Relaxed structures: Fm-3m LiBr(100) on P-4m2 Ga2AsP(100) [zincblende (110)]

3 cells of LiBr(100) on 2 of Ga2AsP(100), with [011] along [010]; the film is strained by +1.7% and −3.6% in the plane and +0.8% along its normal. The learned potential PET-MAD placed the film on the substrate, for up to three pairs of terminations. DFT then relaxed up to 6 Å on each side of the interface, with the rest of the substrate held and the rest of the film rigid, and the same atoms of each slab alone.

The interface (12 As, 21 Br, 24 Ga, 21 Li and 12 P atoms), relaxed in r2SCAN+rVV10:
90
Lattice="3.9122 0 0 0 11.1223 0 0 0 56" pbc="T T F"
As 0 0.17 7.443
As 0 5.731 7.443
Ga 1.956 4.547 8.179
Ga 1.956 10.108 8.179
Ga 0.007 1.435 9.565
Ga 0.007 6.996 9.565
P 1.962 2.784 9.712
P 1.962 8.345 9.712
As 0.004 0.038 11.605
As 0.004 5.599 11.605
Ga 1.96 4.15 11.663
Ga 1.96 9.711 11.663
Ga 0 1.439 13.59
P 1.956 2.781 13.59
Ga 0 7 13.59
P 1.956 8.342 13.59
As 0 0 15.546
Ga 1.956 4.122 15.546
As 0 5.561 15.546
Ga 1.956 9.683 15.546
Ga 0 1.439 17.502
P 1.956 2.781 17.502
Ga 0 7 17.502
P 1.956 8.342 17.502
As 0 0 19.458
Ga 1.956 4.122 19.458
As 0 5.561 19.458
Ga 1.956 9.683 19.458
Ga 0 1.439 21.415
P 1.956 2.781 21.415
Ga 0 7 21.415
P 1.956 8.342 21.415
As 0 0 23.371
Ga 1.956 4.122 23.371
As 0 5.561 23.371
Ga 1.956 9.683 23.371
Ga 3.909 1.428 25.325
P 1.953 2.768 25.307
Ga 3.909 7.005 25.334
P 1.953 8.353 25.331
Ga 1.951 4.123 27.246
As 3.907 5.542 27.285
Ga 1.951 9.642 27.34
As 3.907 11.088 27.298
Ga 3.905 1.782 28.852
Ga 3.905 7.175 29.073
P 1.949 2.945 29.299
P 1.949 8.421 29.322
Br 3.904 6.042 31.46
Li 1.945 4.104 31.66
Li 1.944 8.253 31.958
Br 3.9 9.935 32.214
Br 3.901 2.381 32.313
Li 1.944 0.589 32.467
Br 1.943 7.924 34.766
Li 3.899 2.466 34.929
Br 1.943 4.327 34.855
Li 3.898 9.816 34.864
Br 1.943 0.556 35.017
Li 3.899 6.101 35.022
Li 1.943 0.565 37.646
Br 3.899 2.419 37.646
Li 1.943 4.272 37.646
Br 3.899 6.126 37.646
Li 1.943 7.98 37.646
Br 3.899 9.834 37.646
Br 1.943 0.565 40.389
Li 3.899 2.419 40.389
Br 1.943 4.272 40.389
Li 3.899 6.126 40.389
Br 1.943 7.98 40.389
Li 3.899 9.834 40.389
Li 1.943 0.565 43.132
Br 3.899 2.419 43.132
Li 1.943 4.272 43.132
Br 3.899 6.126 43.132
Li 1.943 7.98 43.132
Br 3.899 9.834 43.132
Br 1.947 0.563 45.83
Br 1.947 4.27 45.83
Br 1.947 7.978 45.83
Li 0 2.425 45.915
Li 0 6.133 45.915
Li 0 9.84 45.915
Li 1.941 0.565 48.398
Li 1.941 4.273 48.398
Li 1.941 7.98 48.398
Br 3.897 2.415 48.639
Br 3.897 6.122 48.639
Br 3.897 9.829 48.639

The strained slab of Fm-3m LiBr(100) alone (21 Br and 21 Li atoms), relaxed in r2SCAN+rVV10:
42
Lattice="3.9122 0 0 0 11.1223 0 0 0 30.24" pbc="T T F"
Br 3.91 2.4 6.862
Br 3.891 6.104 6.869
Br 3.901 9.812 6.87
Li 1.935 0.546 7.118
Li 1.924 4.249 7.118
Li 1.932 7.962 7.12
Li 3.896 2.405 9.57
Li 3.89 6.111 9.574
Li 3.899 9.817 9.582
Br 1.948 0.547 9.681
Br 1.942 4.25 9.685
Br 1.939 7.961 9.685
Li 1.941 0.547 12.385
Br 3.897 2.401 12.385
Li 1.941 4.254 12.385
Br 3.897 6.108 12.385
Li 1.941 7.962 12.385
Br 3.897 9.816 12.385
Br 1.941 0.547 15.128
Li 3.897 2.401 15.128
Br 1.941 4.254 15.128
Li 3.897 6.108 15.128
Br 1.941 7.962 15.128
Li 3.897 9.816 15.128
Li 1.941 0.547 17.871
Br 3.897 2.401 17.871
Li 1.941 4.254 17.871
Br 3.897 6.108 17.871
Li 1.941 7.962 17.871
Br 3.897 9.816 17.871
Br 1.945 0.545 20.569
Br 1.945 4.252 20.569
Br 1.945 7.96 20.569
Li 3.91 2.408 20.654
Li 3.91 6.115 20.654
Li 3.91 9.822 20.654
Li 1.939 0.547 23.137
Li 1.939 4.255 23.137
Li 1.939 7.962 23.137
Br 3.895 2.397 23.378
Br 3.895 6.104 23.378
Br 3.895 9.812 23.378

The interface (12 As, 21 Br, 24 Ga, 21 Li and 12 P atoms), relaxed in r2SCAN+rVV10:
90
Lattice="3.9122 0 0 0 11.1223 0 0 0 56" pbc="T T F"
P 1.956 2.947 7.412
P 1.956 8.508 7.412
Ga 3.911 1.808 7.954
Ga 3.911 7.369 7.954
Ga 1.962 4.116 9.48
As 0.005 5.553 9.524
Ga 1.962 9.678 9.48
As 0.005 11.114 9.524
Ga 0.002 1.444 11.495
P 1.958 2.796 11.481
Ga 0.002 7.005 11.495
P 1.958 8.357 11.481
As 0 0 13.442
Ga 1.956 4.122 13.442
As 0 5.561 13.442
Ga 1.956 9.683 13.442
Ga 0 1.439 15.398
P 1.956 2.781 15.398
Ga 0 7 15.398
P 1.956 8.342 15.398
As 0 0 17.354
Ga 1.956 4.122 17.354
As 0 5.561 17.354
Ga 1.956 9.683 17.354
Ga 0 1.439 19.31
P 1.956 2.781 19.31
Ga 0 7 19.31
P 1.956 8.342 19.31
As 0 0 21.266
Ga 1.956 4.122 21.266
As 0 5.561 21.266
Ga 1.956 9.683 21.266
Ga 0 1.439 23.222
P 1.956 2.781 23.222
Ga 0 7 23.222
P 1.956 8.342 23.222
Ga 1.954 4.143 25.14
As 3.91 0.017 25.204
As 3.91 5.584 25.195
Ga 1.954 9.692 25.177
P 1.951 2.765 27.077
P 1.951 8.338 27.138
Ga 3.908 1.419 27.221
Ga 3.908 7.003 27.196
Ga 1.95 4.503 28.602
Ga 1.95 9.951 28.858
As 3.907 0.16 29.279
As 3.907 5.695 29.286
Br 1.949 8.821 31.338
Li 3.906 6.929 31.747
Li 3.911 10.998 31.994
Br 1.953 1.6 32.226
Br 1.951 5.197 32.348
Li 3.908 3.4 32.466
Br 3.909 10.726 34.777
Li 1.952 1.512 34.869
Li 1.95 5.271 34.94
Br 3.907 7.141 34.871
Br 3.908 3.361 35.032
Li 1.951 8.91 35.053
Br 1.953 1.521 37.665
Li 3.909 3.375 37.665
Br 1.953 5.229 37.665
Li 3.909 7.082 37.665
Br 1.953 8.936 37.665
Li 3.909 10.79 37.665
Li 1.953 1.521 40.408
Br 3.909 3.375 40.408
Li 1.953 5.229 40.408
Br 3.909 7.082 40.408
Li 1.953 8.936 40.408
Br 3.909 10.79 40.408
Br 1.953 1.521 43.151
Li 3.909 3.375 43.151
Br 1.953 5.229 43.151
Li 3.909 7.082 43.151
Br 1.953 8.936 43.151
Li 3.909 10.79 43.151
Br 0.001 3.373 45.848
Br 0.001 7.08 45.848
Br 0.001 10.787 45.848
Li 1.966 1.528 45.934
Li 1.966 5.235 45.934
Li 1.966 8.943 45.934
Li 3.908 3.375 48.416
Li 3.908 7.083 48.416
Li 3.908 10.79 48.416
Br 1.951 1.517 48.658
Br 1.951 5.224 48.658
Br 1.951 8.932 48.658
